Relaxed structures from a DFT study of interstitial H in amorphous In-Ga-Zn oxide (In:Ga:Zn = 3:1:2)

They can include metastable forms and reference structures, such as a clean host or a free molecule. Learned potentials proposed many of the starting structures, and made any amorphous part.

A periodic cell (Ga12HIn36O96Zn24, charge +1), relaxed in r2SCAN:
169
Lattice="13.0442 0 0 0 13.0442 0 0 0 13.0442" pbc="T T T"
O 11.757 9.98 0.103
O 3.362 0.055 0.151
O 5.932 1.472 0.194
O 8.926 9.646 0.228
O 8.94 1.699 0.631
In 2.242 11.325 0.586
O 1.133 7.943 0.689
Ga 12.193 1.4 0.817
In 7.549 0.173 0.884
O 0.919 1.738 0.881
O 9.6 4.261 1.032
In 10.274 11.237 1.03
O 8.234 6.921 1.146
O 6.364 4.429 1.175
O 3.593 5.559 1.226
O 11.749 12.74 1.237
Ga 7.945 8.691 1.429
O 3.472 2.469 1.498
O 6.111 9.003 1.482
Zn 5.223 7.041 1.616
O 4.18 11.211 1.663
In 10.122 6.131 1.8
In 12.773 9.083 1.817
In 4.516 0.6 1.853
Ga 9.55 2.714 2.049
Zn 4.451 4.044 2.128
O 8.7 11.998 2.106
In 2.171 6.885 2.152
O 11.386 2.352 2.294
O 1.109 10.97 2.317
O 11.16 7.782 2.573
O 6.356 0.395 2.721
O 3.806 8.034 2.704
In 1.884 1.889 2.762
O 11.295 10.404 2.791
In 4.769 9.837 3.115
In 12.426 12.102 3.116
In 7.223 4.636 3.171
O 11.564 5.198 3.225
O 8.364 9.166 3.183
O 8.383 2.839 3.414
O 5.878 6.364 3.383
O 0.943 3.556 3.508
O 0.815 8.059 3.46
O 5.519 3.431 3.635
Ga 12.133 3.518 3.55
H 5.876 12.102 3.684
O 0.757 0.439 3.805
O 3.417 0.669 3.778
O 2.761 5.703 3.848
O 8.722 6.036 3.751
In 8.121 11.386 3.938
Zn 2.296 12.056 3.85
Zn 10.313 9.175 3.971
O 6.028 11.234 4.13
In 12.297 6.852 4.225
In 7.294 7.67 4.184
In 6.866 1.664 4.31
O 3.285 10.521 4.47
In 4.143 7.031 4.745
Zn 1.8 9.249 4.693
Ga 1.817 4.511 4.848
O 11.358 12.712 4.787
O 5.475 8.718 4.952
O 8.046 0.058 5.169
O 11.917 2.982 5.305
O 9.306 10.389 5.35
Zn 5.029 4.015 5.431
O 11.483 8.389 5.386
In 12.619 1.07 5.67
O 3.042 3.436 5.674
O 7.346 4.344 5.708
O 0.447 5.538 5.708
Zn 8.829 5.595 5.694
O 0.917 10.758 5.727
O 2.687 8.029 5.915
O 5.597 2.055 5.995
In 3.508 1.38 6.055
O 7.848 7.535 6.144
In 4.557 10.272 6.207
O 4.878 5.787 6.405
In 10.301 12.079 6.417
O 1.424 0.691 6.522
Zn 12.086 4.407 6.628
Zn 12.614 9.663 6.598
O 10.489 5.671 6.718
O 3.636 12.2 6.702
Zn 1.319 7.021 6.843
Ga 1.749 11.92 6.888
Zn 7.335 12.526 6.886
In 8.213 9.543 7.017
Zn 11.032 7.514 7.145
O 6.407 10.867 7.103
In 7.146 3.056 7.326
O 11.229 0.748 7.353
In 6.414 6.809 7.579
O 12.883 8.025 7.664
O 11.827 11.081 7.681
O 7.729 1.108 7.775
O 9.025 11.415 7.918
Zn 10.287 2.183 8.025
Zn 3.919 5.346 8.081
O 9.789 8.594 8.106
O 4.109 9.659 8.215
O 3.661 1.52 8.253
O 8.971 3.469 8.371
O 11.582 3.853 8.443
O 8.16 6.001 8.436
O 2.252 6.428 8.415
Ga 9.947 5.055 8.47
Zn 3.77 12.711 8.614
O 7.132 8.604 8.658
O 1.59 11.866 8.734
O 6.02 4.078 8.777
Zn 12.571 12.625 8.776
Zn 3.316 8.019 8.881
O 3.066 3.988 9.154
O 4.969 6.857 9.17
In 5.853 10.3 9.224
In 10.475 10.34 9.18
O 0.079 1.305 9.369
In 1.962 2.081 9.416
Ga 8.697 7.614 9.514
Zn 0.104 8.106 9.586
In 7.773 0.618 9.734
O 10.315 6.447 9.702
In 4.711 2.916 9.921
Zn 7.327 4.94 9.971
O 7.238 11.711 9.976
In 1.69 5.319 10.171
O 1.903 8.761 10.151
O 4.291 11.763 10.178
In 12.176 2.845 10.352
In 2.416 10.752 10.388
O 11.358 12.045 10.373
O 6.067 1.442 10.481
O 9.479 1.5 10.499
O 11.882 9.307 10.469
O 13.023 6.422 10.59
O 9.145 9.261 10.588
O 1.021 3.462 10.839
Zn 5.872 7.516 10.826
O 7.666 6.696 10.917
O 3.289 1.61 11.025
O 10.894 4.173 11.223
Ga 11.366 5.933 11.159
O 6.059 9.44 11.244
Ga 10.462 0.219 11.426
O 2.845 6.375 11.529
Zn 12.543 10.845 11.53
In 7.886 10.661 11.637
In 4.898 0.189 11.676
O 7.601 3.989 11.739
O 4.784 3.955 11.841
O 1.168 11.609 11.838
Zn 2.09 8.1 12.053
In 10.523 8.651 12.071
O 11.466 1.627 12.17
In 9.447 3.102 12.183
O 3.177 9.817 12.379
O 9.269 12.213 12.363
Ga 4.124 5.546 12.487
O 5.511 6.774 12.685
O 10.828 6.752 12.717
O 6.357 11.846 12.74
Zn 2.454 1.858 12.75
Ga 6.217 3.241 12.809
Zn 7.392 5.905 12.781
In 5.114 10.121 13.027

A periodic cell (Ga12HIn36O96Zn24, charge +1), relaxed in HSE06:
169
Lattice="13.0442 0 0 0 13.0442 0 0 0 13.0442" pbc="T T T"
O 11.742 9.976 0.112
O 3.371 0.053 0.172
O 5.928 1.483 0.2
O 8.919 9.644 0.228
O 8.919 1.703 0.636
In 2.267 11.311 0.587
O 1.149 7.961 0.701
Ga 12.173 1.4 0.82
In 7.535 0.176 0.899
O 0.896 1.735 0.884
O 9.608 4.261 1.027
In 10.262 11.233 1.036
O 8.253 6.925 1.14
O 6.355 4.437 1.181
O 3.595 5.587 1.226
O 11.721 12.745 1.25
Ga 7.95 8.689 1.435
O 3.448 2.486 1.504
O 6.117 8.998 1.476
Zn 5.223 7.046 1.621
O 4.183 11.179 1.653
In 10.124 6.126 1.794
In 12.766 9.07 1.808
In 4.509 0.644 1.855
Ga 9.535 2.721 2.047
Zn 4.432 4.06 2.133
O 8.682 11.984 2.102
In 2.181 6.906 2.16
O 11.37 2.363 2.291
O 1.122 10.992 2.309
O 11.17 7.766 2.557
O 6.335 0.414 2.717
O 3.809 8.039 2.721
In 1.859 1.885 2.754
O 11.307 10.394 2.778
In 4.774 9.834 3.115
In 12.428 12.093 3.099
In 7.205 4.64 3.166
O 11.556 5.199 3.237
O 8.367 9.146 3.189
O 8.355 2.845 3.398
O 5.878 6.375 3.394
Ga 12.128 3.519 3.547
O 0.936 3.554 3.5
O 0.811 8.061 3.452
O 5.512 3.445 3.633
H 5.897 12.097 3.645
O 3.387 0.667 3.733
O 0.728 0.448 3.785
O 2.764 5.709 3.842
O 8.695 6.025 3.754
Zn 2.309 12.046 3.81
In 8.134 11.406 3.948
Zn 10.319 9.174 3.968
O 6.05 11.231 4.089
In 12.303 6.856 4.209
In 7.291 7.671 4.192
In 6.846 1.679 4.307
O 3.307 10.525 4.48
Zn 1.824 9.242 4.701
Ga 1.817 4.512 4.83
In 4.146 7.032 4.753
O 11.381 12.665 4.793
O 5.469 8.723 4.95
O 8.014 0.081 5.147
O 11.925 2.961 5.296
O 9.305 10.399 5.346
Zn 5.028 4.015 5.438
O 11.487 8.372 5.378
In 12.628 1.049 5.639
O 3.03 3.433 5.664
O 7.336 4.307 5.717
O 0.445 5.528 5.692
Zn 8.811 5.567 5.688
O 0.941 10.729 5.755
O 2.673 7.99 5.906
O 5.572 2.054 5.986
In 3.494 1.395 6.082
O 7.835 7.551 6.146
In 4.595 10.302 6.199
O 4.892 5.799 6.415
In 10.361 12.032 6.432
O 1.428 0.667 6.485
Zn 12.078 4.403 6.609
Zn 12.639 9.642 6.62
O 10.477 5.659 6.712
O 3.652 12.212 6.703
Zn 1.313 6.992 6.853
Ga 1.772 11.912 6.882
Zn 7.37 12.529 6.875
In 8.229 9.543 7.021
Zn 11.027 7.504 7.136
O 6.439 10.863 7.092
O 11.258 0.729 7.329
In 7.136 3.045 7.337
In 6.419 6.831 7.581
O 12.878 8.003 7.672
O 11.846 11.059 7.706
O 7.666 1.102 7.804
O 9.058 11.399 7.906
Zn 10.338 2.2 7.961
Zn 3.937 5.364 8.11
O 9.793 8.59 8.111
O 4.152 9.668 8.191
O 3.619 1.53 8.267
O 8.986 3.448 8.316
O 11.581 3.84 8.435
O 8.145 5.992 8.43
O 2.261 6.435 8.428
Ga 9.935 5.04 8.454
Zn 3.739 12.719 8.626
O 7.146 8.611 8.659
O 1.614 11.867 8.732
O 6.023 4.044 8.8
Zn 12.582 12.637 8.791
Zn 3.325 8.041 8.864
O 3.076 4.002 9.183
O 4.984 6.875 9.165
In 5.872 10.308 9.218
In 10.484 10.329 9.19
O 0.085 1.327 9.379
In 1.958 2.11 9.445
Ga 8.7 7.607 9.508
Zn 0.109 8.111 9.596
O 10.298 6.418 9.694
In 7.742 0.627 9.752
In 4.701 2.916 9.946
Zn 7.311 4.947 9.976
O 7.258 11.708 9.969
O 1.916 8.781 10.147
In 1.693 5.339 10.178
O 4.286 11.77 10.187
In 12.176 2.855 10.359
In 2.422 10.761 10.401
O 11.355 12.051 10.378
O 6.032 1.427 10.491
O 9.429 1.489 10.544
O 11.88 9.31 10.479
O 13.011 6.411 10.574
O 9.154 9.261 10.593
O 1.007 3.492 10.825
Zn 5.888 7.537 10.83
O 7.668 6.698 10.909
O 3.273 1.616 11.041
Ga 11.357 5.926 11.149
O 10.888 4.162 11.23
O 6.07 9.462 11.243
Ga 10.447 0.217 11.429
O 2.839 6.373 11.544
Zn 12.53 10.854 11.547
In 7.894 10.667 11.634
In 4.881 0.189 11.691
O 7.601 3.988 11.751
O 4.785 3.963 11.852
O 1.178 11.575 11.856
Zn 2.115 8.113 12.058
In 10.52 8.656 12.074
O 11.456 1.62 12.169
In 9.438 3.096 12.186
O 3.206 9.822 12.377
O 9.281 12.193 12.37
Ga 4.128 5.554 12.492
O 5.514 6.776 12.679
O 10.829 6.761 12.697
O 6.362 11.859 12.734
Zn 2.447 1.859 12.772
Ga 6.215 3.251 12.819
Zn 7.394 5.914 12.779
In 5.135 10.13 13.031

A periodic cell (Ga12HIn36O96Zn24, charge -1), relaxed in r2SCAN:
169
Lattice="13.0442 0 0 0 13.0442 0 0 0 13.0442" pbc="T T T"
O 8.881 9.88 0.148
O 3.315 0.074 0.181
O 5.954 1.494 0.243
O 11.749 9.859 0.203
O 8.936 1.758 0.663
O 1.115 7.652 0.677
In 7.592 0.169 0.775
In 2.09 11.445 0.834
Ga 12.222 1.361 0.949
O 0.884 2.001 0.931
O 8.254 7.029 0.983
O 9.616 4.288 1.099
O 3.671 5.566 1.25
O 6.364 4.439 1.315
Ga 7.956 8.789 1.31
In 10.545 11.297 1.303
O 6.074 9.01 1.359
O 3.545 2.437 1.547
Zn 5.306 6.979 1.632
O 12.085 12.727 1.632
In 4.616 0.579 1.83
In 12.78 8.858 1.79
O 4.136 11.352 1.782
In 10.025 6.162 1.869
O 8.784 12.054 2.047
Ga 9.5 2.74 2.123
Zn 4.495 4.029 2.165
In 2.209 6.777 2.204
O 1.133 10.357 2.341
O 11.321 2.33 2.38
O 11.147 7.736 2.608
O 6.445 0.221 2.723
In 1.972 1.845 2.78
O 3.82 7.998 2.829
O 1.615 12.852 2.854
O 8.505 9.169 3.015
In 4.776 9.823 2.969
O 11.451 10.388 2.974
O 11.569 5.134 3.279
In 7.208 4.699 3.394
In 12.889 11.845 3.443
O 8.288 2.819 3.451
O 5.928 6.523 3.468
O 0.814 7.812 3.461
Ga 12.096 3.446 3.637
O 0.918 3.336 3.698
O 5.491 3.458 3.74
O 8.727 6.121 3.684
In 7.87 11.504 3.826
O 2.826 5.524 3.869
O 3.742 0.92 4.008
Zn 10.284 9.206 3.976
Zn 3.04 12.17 3.968
In 7.194 8.033 4.216
In 6.725 1.633 4.298
In 12.235 6.799 4.28
O 6.326 10.177 4.265
Zn 1.812 9.244 4.439
O 3.451 10.425 4.499
Ga 1.778 4.454 4.928
In 4.088 6.947 4.854
O 11.816 12.829 4.936
O 7.846 0.059 5.208
O 9.274 10.562 5.214
O 11.848 3.034 5.417
O 11.476 8.41 5.386
Zn 4.86 3.967 5.493
O 0.882 10.732 5.521
O 7.45 4.464 5.723
Zn 8.84 5.837 5.652
O 0.445 5.529 5.755
O 2.546 8.032 5.805
O 5.456 8.245 5.813
O 2.939 3.414 5.867
O 8.084 7.722 6.022
In 3.521 1.389 6.149
O 5.619 2.123 6.109
O 1.408 0.613 6.2
In 4.636 10.168 6.237
In 12.502 1.289 6.261
In 10.358 12.091 6.257
O 4.82 5.645 6.463
Zn 12.626 9.671 6.528
O 3.57 12.141 6.644
Zn 12.033 4.496 6.664
O 10.489 5.783 6.697
Ga 1.684 11.879 6.744
Zn 1.297 7.053 6.868
In 8.216 9.683 6.945
O 6.383 10.982 7.11
Zn 7.434 12.628 7.069
Zn 11.016 7.604 7.17
O 10.799 0.828 7.324
In 7.073 3.189 7.337
In 6.339 7.028 7.39
O 11.854 11.13 7.598
O 12.88 8.097 7.694
O 9.055 11.488 7.836
O 7.792 1.243 8.002
O 9.784 8.714 8.085
Zn 3.99 5.359 8.215
O 3.998 9.721 8.242
O 3.563 1.432 8.298
Zn 9.737 2.041 8.255
O 8.087 6.171 8.284
O 11.431 3.943 8.406
Ga 9.88 5.147 8.415
O 2.24 6.444 8.435
O 8.752 3.681 8.616
O 7.117 8.713 8.58
O 1.538 11.819 8.647
Zn 3.6 12.582 8.593
O 0.019 1.404 8.847
O 5.922 4.114 8.839
Zn 12.659 12.537 8.842
Zn 3.264 8.056 8.917
O 4.953 6.956 9.117
In 10.469 10.434 9.141
O 3.051 4.002 9.244
In 5.767 10.302 9.178
In 1.902 2.135 9.401
Ga 8.64 7.703 9.417
Zn 0.051 8.2 9.623
O 10.258 6.516 9.663
O 7.074 11.737 9.847
Zn 7.4 4.944 9.858
In 7.797 0.628 10.01
In 4.681 2.938 10.028
In 11.941 2.776 10.129
In 1.595 5.323 10.152
O 1.87 8.791 10.233
O 4.129 11.771 10.246
O 9.784 1.639 10.327
O 11.354 12.128 10.281
O 6.004 1.442 10.538
O 9.083 9.351 10.541
O 11.833 9.414 10.498
O 0.787 3.444 10.631
O 12.984 6.494 10.578
In 2.293 10.785 10.56
O 7.652 6.709 10.814
Zn 5.851 7.504 10.779
O 3.176 1.658 11.063
Ga 11.316 5.991 11.126
O 10.94 4.217 11.24
O 5.969 9.439 11.198
Ga 10.452 0.221 11.506
O 2.826 6.317 11.516
In 7.77 10.739 11.54
In 4.797 0.2 11.682
Zn 12.394 10.936 11.668
O 7.641 4.024 11.806
O 8.632 12.762 11.814
O 4.803 3.927 11.941
O 1.051 11.688 11.976
Zn 2.037 8.039 12.097
In 10.412 8.728 12.07
O 11.449 1.618 12.307
In 9.544 3.181 12.273
Ga 4.129 5.543 12.488
O 3.023 9.858 12.544
H 10.821 12.068 12.63
Zn 7.451 5.952 12.672
O 5.528 6.753 12.654
O 10.764 6.819 12.667
O 6.208 11.842 12.736
Zn 2.393 1.85 12.813
Ga 6.279 3.288 12.916
In 5.001 10.135 12.952

A periodic cell (Ga12HIn36O96Zn24, charge -1), relaxed in HSE06:
169
Lattice="13.0442 0 0 0 13.0442 0 0 0 13.0442" pbc="T T T"
O 8.876 9.859 0.131
O 3.299 0.058 0.199
O 5.931 1.485 0.237
O 11.734 9.88 0.169
In 2.176 11.326 0.619
O 8.907 1.766 0.664
O 1.173 7.747 0.7
In 7.573 0.168 0.763
Ga 12.185 1.386 0.939
O 0.89 1.888 0.971
O 8.281 7.015 0.972
O 9.625 4.291 1.099
O 6.354 4.417 1.332
O 3.687 5.597 1.274
Ga 7.971 8.768 1.31
In 10.491 11.284 1.252
O 6.095 8.992 1.366
O 3.525 2.416 1.569
O 11.966 12.769 1.607
Zn 5.337 6.977 1.651
O 4.157 11.283 1.674
In 4.596 0.537 1.844
In 12.803 8.942 1.766
In 10.04 6.166 1.88
O 8.737 12.01 2.022
Ga 9.476 2.748 2.119
Zn 4.497 4.014 2.157
In 2.242 6.855 2.216
O 1.079 10.586 2.167
O 11.312 2.375 2.357
O 11.197 7.749 2.559
O 6.435 0.223 2.695
In 1.968 1.842 2.813
O 3.862 8.014 2.863
O 11.429 10.38 2.917
O 8.517 9.113 3.016
In 4.76 9.858 2.963
O 11.641 5.201 3.223
In 12.783 11.892 3.338
O 8.261 2.795 3.441
In 7.214 4.686 3.4
O 1.358 0.049 3.547
O 5.959 6.526 3.492
O 0.847 7.954 3.461
O 0.93 3.397 3.643
Ga 12.119 3.51 3.568
O 5.491 3.467 3.744
O 8.766 6.044 3.677
In 7.868 11.526 3.83
O 2.791 5.606 3.879
O 3.803 0.885 3.974
Zn 10.284 9.209 3.964
In 12.286 6.859 4.226
In 7.165 8.072 4.223
O 6.332 10.183 4.221
Zn 2.922 12.212 4.189
In 6.673 1.631 4.278
O 3.452 10.431 4.505
Zn 1.834 9.236 4.612
Ga 1.774 4.482 4.898
In 4.106 6.955 4.871
O 11.653 12.759 4.873
O 7.784 0.068 5.188
O 9.245 10.563 5.215
O 11.826 3.041 5.327
O 11.473 8.398 5.371
Zn 4.897 3.971 5.511
O 0.893 10.714 5.618
O 7.441 4.421 5.732
O 0.425 5.52 5.734
Zn 8.821 5.813 5.652
O 2.944 3.418 5.797
O 5.451 8.273 5.821
O 2.572 7.982 5.885
In 12.45 1.239 6
O 8.068 7.716 6.001
O 5.604 2.117 6.117
In 3.495 1.425 6.167
In 4.631 10.186 6.245
In 10.359 12.05 6.313
O 1.321 0.686 6.429
O 4.836 5.658 6.464
Zn 12.013 4.449 6.644
Zn 12.617 9.645 6.564
O 3.509 12.195 6.585
O 10.481 5.739 6.704
Ga 1.622 11.92 6.805
Zn 1.273 6.989 6.892
In 8.21 9.671 6.936
Zn 10.997 7.57 7.143
O 6.37 10.987 7.099
Zn 7.432 12.631 7.052
In 7.105 3.147 7.341
O 10.967 0.788 7.381
In 6.345 7.035 7.383
O 11.837 11.102 7.62
O 12.859 8.051 7.687
O 9.046 11.463 7.831
O 7.858 1.23 7.991
O 9.777 8.698 8.066
Zn 4.017 5.346 8.225
O 4.002 9.755 8.245
O 3.537 1.456 8.306
Zn 9.845 2.03 8.302
O 8.082 6.169 8.259
O 11.442 3.863 8.412
Ga 9.908 5.107 8.418
O 2.257 6.411 8.439
O 8.769 3.667 8.61
O 7.119 8.718 8.558
Zn 3.582 12.617 8.577
O 1.531 11.818 8.667
O 5.944 4.074 8.833
Zn 12.536 12.622 8.811
Zn 3.278 8.046 8.865
O 4.966 6.965 9.1
In 10.456 10.397 9.146
O 0.049 1.35 9.243
In 5.786 10.311 9.17
O 3.084 3.995 9.271
Ga 8.644 7.681 9.391
In 1.922 2.139 9.486
O 10.263 6.487 9.64
Zn 0.046 8.175 9.616
Zn 7.422 4.929 9.825
O 7.106 11.73 9.825
In 7.793 0.628 10.004
In 4.706 2.944 10.056
In 12.019 2.823 10.241
In 1.641 5.344 10.175
O 1.878 8.758 10.184
O 4.14 11.787 10.215
O 9.725 1.624 10.345
O 11.276 12.092 10.28
In 2.318 10.746 10.416
O 5.996 1.415 10.519
O 9.084 9.33 10.532
O 11.823 9.387 10.479
O 12.992 6.469 10.566
O 0.856 3.511 10.716
O 7.663 6.689 10.785
Zn 5.874 7.501 10.768
O 3.218 1.667 11.105
Ga 11.321 5.995 11.113
O 10.919 4.226 11.248
O 6.009 9.438 11.173
Ga 10.425 0.226 11.496
O 2.853 6.318 11.545
In 7.791 10.743 11.52
Zn 12.386 10.938 11.618
In 4.794 0.189 11.682
O 7.641 4.014 11.821
O 8.615 12.749 11.83
O 1.091 11.593 11.856
O 4.815 3.934 11.96
Zn 2.078 8.045 12.072
In 10.419 8.727 12.055
O 11.42 1.647 12.3
In 9.531 3.18 12.28
O 3.118 9.809 12.434
Ga 4.156 5.55 12.517
Zn 7.478 5.955 12.648
O 10.77 6.831 12.637
H 10.835 12.094 12.622
O 5.556 6.752 12.652
O 6.206 11.84 12.701
Zn 2.417 1.86 12.851
Ga 6.284 3.278 12.931
In 5.069 10.101 12.938

A periodic cell (Ga12HIn36O96Zn24, charge +1), relaxed in r2SCAN:
169
Lattice="13.0442 0 0 0 13.0442 0 0 0 13.0442" pbc="T T T"
O 8.969 9.677 0.11
O 11.796 9.989 0.053
O 3.368 0.069 0.194
O 5.945 1.484 0.285
In 2.26 11.329 0.542
O 8.92 1.708 0.627
O 1.246 7.991 0.733
Ga 12.189 1.425 0.807
In 7.572 0.15 0.909
O 0.916 1.757 0.909
O 9.633 4.249 1.031
In 10.305 11.223 1.025
O 8.246 6.901 1.087
O 11.77 12.749 1.206
O 6.362 4.437 1.268
O 3.682 5.65 1.286
Ga 8.001 8.686 1.272
O 6.162 8.984 1.414
O 3.489 2.449 1.547
O 4.239 11.232 1.639
Zn 5.326 7.031 1.671
In 10.143 6.134 1.776
In 12.806 9.078 1.769
In 4.535 0.55 1.916
Ga 9.524 2.709 2.059
Zn 4.476 4.032 2.116
O 8.72 11.953 2.114
In 2.264 6.954 2.222
O 11.368 2.342 2.299
O 1.219 11.051 2.349
O 11.263 7.759 2.506
O 11.419 10.419 2.749
O 6.365 0.168 2.765
In 1.891 1.899 2.796
O 3.908 8.074 2.906
O 8.681 9.124 2.928
In 4.817 9.929 3.077
In 12.461 12.157 3.091
O 11.586 5.209 3.204
In 7.213 4.606 3.318
O 8.319 2.745 3.403
Ga 12.134 3.527 3.52
O 0.944 3.601 3.462
O 5.961 6.482 3.505
O 0.864 8.1 3.458
O 5.484 3.399 3.66
O 8.798 5.99 3.691
O 3.415 0.649 3.83
O 0.75 0.489 3.851
O 2.775 5.729 3.906
Zn 10.412 9.249 3.939
In 7.937 11.286 3.868
Zn 2.296 12.04 3.889
In 7.555 7.75 3.985
In 12.332 6.867 4.188
In 6.793 1.551 4.294
O 6.474 9.819 4.293
O 3.425 10.539 4.536
Zn 1.827 9.302 4.651
O 11.327 12.755 4.733
Ga 1.775 4.524 4.845
In 4.154 7.005 4.852
O 7.873 12.944 5.17
O 11.925 3.024 5.284
O 11.537 8.422 5.341
O 9.297 10.397 5.257
Zn 4.907 3.949 5.426
H 5.949 8.953 5.449
In 12.557 1.099 5.675
O 2.955 3.393 5.652
O 7.395 4.366 5.653
O 0.447 5.583 5.71
Zn 8.827 5.676 5.696
O 0.963 10.823 5.694
O 5.552 2.04 5.993
O 7.908 7.583 6.001
O 2.667 8.136 5.96
O 5.331 8.417 6.035
In 3.444 1.367 6.074
In 10.203 12.112 6.314
O 4.845 5.668 6.424
In 4.198 10.187 6.51
O 1.351 0.752 6.572
Zn 12.071 4.441 6.609
Zn 12.619 9.722 6.553
O 10.5 5.717 6.692
O 3.526 12.215 6.813
Zn 1.321 7.064 6.871
In 8.185 9.574 6.921
Ga 1.637 11.998 6.963
Zn 7.229 12.504 6.959
Zn 11.046 7.561 7.1
O 6.19 10.902 7.152
O 11.126 0.774 7.313
In 7.097 3.101 7.279
In 6.359 6.939 7.45
O 12.885 8.09 7.644
O 11.757 11.132 7.583
O 7.68 1.141 7.745
O 8.939 11.423 7.824
Zn 10.221 2.222 8.01
O 9.771 8.63 8.023
Zn 3.952 5.326 8.141
O 3.636 1.571 8.263
O 8.109 6.065 8.322
O 8.902 3.518 8.375
O 11.525 3.865 8.405
Ga 9.908 5.092 8.419
O 2.246 6.41 8.424
O 7.125 8.664 8.587
O 3.901 9.746 8.566
Zn 3.877 12.804 8.663
O 5.99 4.065 8.791
O 1.405 11.816 8.768
Zn 12.498 12.656 8.76
Zn 3.288 7.946 9.062
In 10.442 10.373 9.097
O 3.061 4.004 9.227
O 4.985 6.883 9.151
In 5.865 10.344 9.245
O 0.04 1.343 9.328
Ga 8.675 7.657 9.422
In 1.937 2.095 9.454
O 10.283 6.48 9.64
Zn 0.077 8.118 9.569
In 7.753 0.714 9.723
Zn 7.316 4.981 9.893
O 7.26 11.789 9.946
In 4.7 2.955 10.005
In 1.661 5.329 10.199
O 1.838 8.732 10.226
O 4.316 11.852 10.219
In 12.125 2.87 10.316
In 2.469 10.722 10.291
O 11.318 12.069 10.341
O 11.868 9.362 10.392
O 9.482 1.542 10.487
O 9.14 9.295 10.505
O 6.069 1.495 10.553
O 12.98 6.423 10.553
O 0.965 3.477 10.84
O 7.684 6.706 10.843
Zn 5.899 7.528 10.804
O 3.273 1.633 11.061
Ga 11.313 5.949 11.108
O 10.834 4.196 11.175
O 6.118 9.456 11.21
Ga 10.457 0.251 11.419
O 2.856 6.375 11.546
Zn 12.568 10.877 11.46
In 7.932 10.726 11.58
In 4.908 0.227 11.738
O 7.575 4.031 11.765
O 1.218 11.576 11.784
O 4.766 3.951 11.941
In 10.55 8.687 11.98
Zn 2.119 8.122 12.076
O 11.46 1.657 12.162
In 9.43 3.123 12.191
O 3.237 9.827 12.361
O 9.288 12.25 12.378
Ga 4.151 5.585 12.518
Zn 7.432 5.906 12.713
O 5.556 6.787 12.673
O 10.803 6.788 12.659
O 6.384 11.86 12.719
Zn 2.462 1.863 12.799
Ga 6.234 3.261 12.888
In 5.168 10.122 12.984
